Relaxed crystal structures

K2CoCr4O14·2H2O (P-1), relaxed in r2SCAN+U:
{"group": "P-1", "cell": {"a": 6.75, "b": 7.705, "c": 7.839, "alpha": 88.65, "beta": 81.03, "gamma": 64.06}, "sites": [["K", "2i", 0.2945, 0.2578, 0.3274], ["Co", "1a", 0, 0, 0], ["Cr", "2i", 0.256, 0.798, 0.338], ["Cr", "2i", 0.2761, 0.4985, 0.8388], ["O", "2i", 0.031, 0.7889, 0.4268], ["O", "2i", 0.1642, 0.7176, 0.9215], ["O", "2i", 0.1528, 0.4773, 0.6885], ["O", "2i", 0.2054, 0.9502, 0.1834], ["O", "2i", 0.2448, 0.0474, 0.8318], ["O", "2i", 0.2772, 0.3457, 0.9833], ["O", "2i", 0.3706, 0.8597, 0.4734], ["O", "2i", 0.4431, 0.5624, 0.2517], ["H", "2i", 0.1869, 0.096, 0.7251], ["H", "2i", 0.2606, 0.1538, 0.8857]]}

KCo2O4 (Pmmn), relaxed in r2SCAN+U:
{"group": "Pmmn", "origin": 2, "cell": {"a": 5.662, "b": 12.454, "c": 4.875}, "sites": [["K", "2a", 0.25, 0.25, 0.033], ["K", "2b", 0.75, 0.25, 0.6445], ["Co", "4e", 0.25, 0.9989, -0.0001], ["Co", "4d", 0, 0, 0.5], ["O", "4e", 0.25, 0.0762, 0.3378], ["O", "4e", 0.75, 0.0776, 0.3357], ["O", "8g", 0.0011, 0.0779, 0.8288]]}

Co3O4(OH)2 (Pnma), relaxed in r2SCAN+U:
{"group": "Pbnm", "cell": {"a": 4.319, "b": 9.269, "c": 8.476}, "sites": [["Co", "4c", 0.0194, 0.8665, 0.25], ["Co", "8d", 0.0305, 0.8712, 0.5869], ["O", "4c", 0.7293, 0.2002, 0.25], ["O", "8d", 0.705, 0.1934, 0.5831], ["O", "4c", 0.2021, 0.0489, 0.25], ["O", "8d", 0.2091, 0.0544, 0.5817], ["H", "8d", 0.5279, 0.1198, 0.584]]}

Co6O7(OH)5 (P21/m), relaxed in r2SCAN+U:
{"group": "P2_1/m", "cell": {"a": 9.331, "b": 8.487, "c": 4.336, "beta": 89.55}, "sites": [["Co", "2e", 0.8719, 0.25, 0.0299], ["Co", "4f", 0.871, 0.5864, 0.0314], ["Co", "2e", 0.3664, 0.25, 0.48], ["Co", "4f", 0.372, 0.5839, 0.4714], ["O", "2e", 0.2003, 0.25, 0.7296], ["O", "4f", 0.192, 0.5832, 0.6979], ["O", "2e", 0.6909, 0.25, 0.8006], ["O", "4f", 0.6935, 0.5831, 0.7942], ["O", "2e", 0.0529, 0.25, 0.2057], ["O", "4f", 0.0533, 0.5823, 0.205], ["O", "2e", 0.5503, 0.25, 0.2956], ["O", "4f", 0.5549, 0.5826, 0.29], ["H", "4f", 0.1199, 0.5827, 0.5213], ["H", "2e", 0.619, 0.25, 0.9792], ["H", "4f", 0.6214, 0.5843, 0.973]]}

Co5O6(OH)4 (Pnma), relaxed in r2SCAN+U:
{"group": "Pbnm", "cell": {"a": 4.335, "b": 9.315, "c": 14.144}, "sites": [["Co", "4c", 0.0174, 0.8665, 0.25], ["Co", "8d", 0.0275, 0.8709, 0.4504], ["Co", "8d", 0.0326, 0.8719, 0.6521], ["O", "4c", 0.7293, 0.2001, 0.25], ["O", "8d", 0.6996, 0.1919, 0.4497], ["O", "8d", 0.7061, 0.1938, 0.6504], ["O", "4c", 0.1991, 0.0484, 0.25], ["O", "8d", 0.2052, 0.0536, 0.449], ["O", "8d", 0.2119, 0.0546, 0.6495], ["H", "8d", 0.5205, 0.1202, 0.4489], ["H", "8d", 0.5303, 0.1205, 0.6516]]}

Co6O7(OH)5 (P21/m), relaxed in r2SCAN:
{"group": "P2_1/m", "cell": {"a": 9.306, "b": 8.475, "c": 4.337, "beta": 89.25}, "sites": [["Co", "2e", 0.8718, 0.25, 0.0263], ["Co", "4f", 0.8707, 0.587, 0.0301], ["Co", "2e", 0.3651, 0.25, 0.486], ["Co", "4f", 0.3721, 0.5841, 0.4733], ["O", "2e", 0.201, 0.25, 0.7361], ["O", "4f", 0.1924, 0.5836, 0.7002], ["O", "2e", 0.6906, 0.25, 0.7986], ["O", "4f", 0.6944, 0.5832, 0.7894], ["O", "2e", 0.0511, 0.25, 0.2041], ["O", "4f", 0.0524, 0.5826, 0.2059], ["O", "2e", 0.5495, 0.25, 0.2969], ["O", "4f", 0.5549, 0.5822, 0.2892], ["H", "4f", 0.1199, 0.5829, 0.5256], ["H", "2e", 0.6186, 0.25, 0.9774], ["H", "4f", 0.622, 0.5851, 0.9678]]}

Co6O7(OH)5 (P-1), relaxed in r2SCAN+U:
{"group": "P-1", "cell": {"a": 4.932, "b": 8.541, "c": 4.66, "alpha": 90.09, "beta": 110.55, "gamma": 89.95}, "sites": [["Co", "1a", 0, 0, 0], ["Co", "2i", 0.0046, 0.3337, 0.0001], ["Co", "1e", 0.5, 0.5, 0], ["Co", "2i", 0.4952, 0.1649, 0.0006], ["O", "2i", 0.4007, 0.0001, 0.2077], ["O", "2i", 0.4053, 0.3335, 0.2181], ["O", "2i", 0.4056, 0.6668, 0.219], ["O", "2i", 0.9073, 0.5004, 0.2233], ["O", "2i", 0.9072, 0.167, 0.2198], ["O", "2i", 0.9058, 0.8334, 0.2178], ["H", "2i", 0.5124, 0.333, 0.5387], ["H", "2i", 0.9893, 0.1652, 0.4624], ["H", "1g", 0, 0.5, 0.5]]}

Co6O7(OH)5 (P1), relaxed in r2SCAN+U:
{"group": "P1", "cell": {"a": 7.124, "b": 5.67, "c": 4.227, "alpha": 90, "beta": 87.57, "gamma": 78.52}, "sites": [["Co", "1a", 0, 0, 0], ["Co", "1a", 0.0001, 0.493, -0.0003], ["Co", "1a", 0.6705, 0.8291, 0.515], ["Co", "1a", 0.6758, 0.3273, 0.5108], ["Co", "1a", 0.3219, 0.1664, 0.4927], ["Co", "1a", 0.3254, 0.6648, 0.4915], ["O", "1a", 0.4276, 0.8897, 0.7216], ["O", "1a", 0.4304, 0.3887, 0.7196], ["O", "1a", 0.5676, 0.1045, 0.2843], ["O", "1a", 0.5697, 0.6041, 0.2828], ["O", "1a", 0.9073, 0.7698, 0.2675], ["O", "1a", 0.9039, 0.2704, 0.2571], ["O", "1a", 0.0927, 0.2235, 0.7424], ["O", "1a", 0.0912, 0.7235, 0.7392], ["O", "1a", 0.2355, 0.9381, 0.2243], ["O", "1a", 0.2363, 0.437, 0.223], ["O", "1a", 0.7615, 0.0562, 0.7806], ["O", "1a", 0.7619, 0.5559, 0.7798], ["H", "1a", 0.3331, 0.9133, 0.0326], ["H", "1a", 0.334, 0.4129, 0.032], ["H", "1a", 0.6642, 0.0815, 0.9725], ["H", "1a", 0.6649, 0.5793, 0.9727], ["H", "1a", 0.993, 0.7483, 0.4762]]}
